Relaxed structures: Al0.4375Ga0.5625As/MgS0.5625Se0.4375 on In0.6875Al0.3125P(110)

Each layer is strained to the substrate's lattice, and an alloy is one quasirandom cell.

Bulk Al0.4375Ga0.5625As, strained in its (110) plane (7 Al, 16 As and 9 Ga atoms), relaxed in r2SCAN+rVV10:
32
Lattice="8.136 0 0 0 11.506 0 0 0 7.9345" pbc="T T T"
As 2.033 4.323 0.994
As 6.103 4.322 0.991
Al -0.001 5.74 0.991
Ga 4.07 5.741 0.99
As 2.034 10.078 0.993
As 6.102 10.075 0.995
Al 4.07 11.492 0.992
Al 8.134 11.493 0.992
As 0 1.449 2.972
As 4.068 1.447 2.973
Al 2.036 2.866 2.978
Ga 6.1 2.867 2.978
As 0.001 7.2 2.973
As 4.067 7.201 2.977
Al 2.033 8.619 2.977
Al 6.103 8.613 2.975
As 2.035 4.325 4.956
As 6.102 4.324 4.959
Ga 4.07 5.743 4.961
Ga 8.135 5.745 4.962
As 2.035 10.078 4.958
As 6.101 10.076 4.955
Ga 4.07 11.502 4.962
Ga 8.134 11.503 4.961
As 0 1.449 6.947
As 4.068 1.447 6.946
Ga 2.036 2.872 6.939
Ga 6.1 2.868 6.939
As 0.001 7.202 6.946
As 4.067 7.202 6.942
Al 2.032 8.624 6.941
Ga 6.101 8.621 6.939

Bulk MgS0.5625Se0.4375, strained in its (110) plane (16 Mg, 9 S and 7 Se atoms), relaxed in r2SCAN+rVV10:
32
Lattice="8.136 0 0 0 11.506 0 0 0 8.1967" pbc="T T T"
Mg 3.993 0.066 1.033
Mg 0.061 0.002 1.089
S 2.042 4.293 1.062
S 6.093 4.292 1.058
Mg 0 5.665 1.086
Mg 4.067 5.68 1.093
S 2.045 10.08 1.053
Se 6.08 10.087 1.062
Mg 6.1 2.81 3.008
S 0.031 7.153 3.048
Mg 2.056 8.574 2.997
S 0.02 1.469 3.053
S 4.043 1.474 3.052
Mg 2.031 2.878 3.073
S 4.057 7.148 3.053
Mg 6.104 8.51 3.073
Mg 0.008 0.069 5.064
Mg 4.067 0.149 5.122
S 2.04 4.289 5.09
Se 6.096 4.292 5.088
Mg 0.066 5.743 5.059
Mg 4.002 5.747 5.058
Se 2.059 10.076 5.081
Se 6.084 10.086 5.088
Se 0.025 1.477 7.197
S 4.043 1.484 7.2
Mg 6.045 2.904 7.234
Mg 2.092 2.98 7.177
Se 0.016 7.14 7.195
Se 4.04 7.139 7.195
Mg 6.096 8.632 7.173
Mg 2.027 8.697 7.231

A superlattice of the two layers (14 Al, 32 As, 18 Ga, 32 Mg, 18 S and 14 Se atoms), relaxed in r2SCAN:
128
Lattice="8.136 0 0 0 11.506 0 0 0 32.2624" pbc="T T T"
Al 4.065 0.099 1.014
As 2.031 4.417 1.012
As 6.107 4.423 1.023
As 2.043 10.22 1.017
As 6.092 10.223 1.011
Al 0.002 0.059 1.07
Al 0.004 5.796 1.075
Ga 4.066 5.771 1.136
As 0.002 1.603 2.985
As 4.067 1.605 2.967
Al 2.035 3.019 3.009
Ga 6.102 3.02 3.019
As 0 7.367 2.969
As 4.068 7.37 2.998
Al 2.035 8.789 2.996
Al 6.102 8.789 2.989
Ga 4.07 0.141 4.958
Ga 8.135 0.144 4.973
As 2.033 4.478 4.986
As 6.104 4.477 4.998
Ga 0 5.905 4.967
Ga 4.07 5.896 4.981
As 2.035 10.223 4.994
As 6.102 10.221 4.987
As 0.001 1.598 6.961
As 4.066 1.596 6.951
Ga 2.035 3.025 6.967
Ga 6.101 3.017 6.972
As 0.003 7.352 6.961
As 4.064 7.352 6.963
Al 2.032 8.778 6.978
Ga 6.101 8.768 6.969
Al 4.07 0.141 8.938
Al 8.134 0.14 8.941
Al 0 5.894 8.942
Ga 4.07 5.888 8.942
As 2.031 4.473 8.962
As 6.105 4.471 8.961
As 2.034 10.232 8.965
As 6.102 10.23 8.953
As 0.001 1.599 10.919
As 4.067 1.595 10.922
Al 2.036 3.015 10.944
Ga 6.1 3.016 10.95
As 0.001 7.357 10.918
As 4.068 7.356 10.921
Al 6.102 8.772 10.935
Al 2.034 8.776 10.952
Ga 0.002 0.16 12.916
Ga 4.066 0.16 12.923
As 2.035 4.486 12.923
As 6.101 4.493 12.928
Ga 0.006 5.915 12.916
Ga 4.062 5.916 12.914
As 2.034 10.233 12.947
As 6.102 10.235 12.921
Ga 2.035 2.937 14.826
Ga 6.101 2.931 14.824
Ga 6.102 8.64 14.792
As 0.004 1.558 14.921
As 4.063 1.554 14.933
As 0.018 7.298 14.927
As 4.051 7.299 14.923
Al 2.035 8.708 14.878
S 2.034 4.197 16.881
S 6.103 4.193 16.867
Mg 4.07 5.611 16.889
Mg 8.134 5.615 16.899
S 2.034 9.932 16.873
Se 6.103 9.948 16.919
Mg 0.058 11.437 16.926
Mg 4.011 11.437 16.952
Mg 6.1 2.67 18.816
Mg 2.036 8.4 18.844
S 0.026 1.344 18.915
S 4.042 1.34 18.949
Mg 2.036 2.751 18.9
S 0.023 6.994 18.932
S 4.046 6.996 18.914
Mg 6.1 8.335 18.925
S 2.044 4.135 20.931
Se 6.093 4.133 20.916
Mg 0.067 5.573 20.926
Mg 4.003 5.593 20.909
Se 2.05 9.932 20.904
Se 6.084 9.94 20.92
Mg 0.003 11.44 20.91
Mg 4.063 11.499 20.998
Se 0.023 1.324 23.05
Mg 2.092 2.819 23.017
Se 4.046 6.992 23.045
Mg 6.103 8.486 23.012
S 4.044 1.329 23.066
Mg 6.043 2.75 23.072
Se 0.022 6.991 23.051
Mg 2.033 8.554 23.062
S 2.044 4.143 25.094
S 6.093 4.144 25.088
Mg 0.002 5.513 25.139
Mg 4.067 5.53 25.144
S 2.047 9.931 25.084
Se 6.088 9.934 25.105
Mg 0.067 11.361 25.142
Mg 3.999 11.416 25.09
Mg 6.097 2.658 27.024
Mg 2.039 8.416 27.016
S 0.024 1.331 27.102
S 4.044 1.321 27.111
Mg 2.04 2.734 27.096
S 0.023 6.99 27.111
S 4.045 6.997 27.106
Mg 6.098 8.346 27.105
S 2.047 4.14 29.114
Se 6.089 4.136 29.106
Mg 0.063 5.572 29.114
Mg 4.005 5.604 29.114
Se 2.046 9.929 29.083
Se 6.088 9.933 29.111
Mg 0 11.423 29.091
Mg 4.065 11.471 29.158
Se 0.014 1.352 31.245
Mg 2.101 2.869 31.215
Se 0.006 7.055 31.238
Se 4.059 7.056 31.245
S 4.053 1.327 31.268
Mg 6.034 2.812 31.284
Mg 2.041 8.622 31.273
Mg 6.092 8.606 31.282
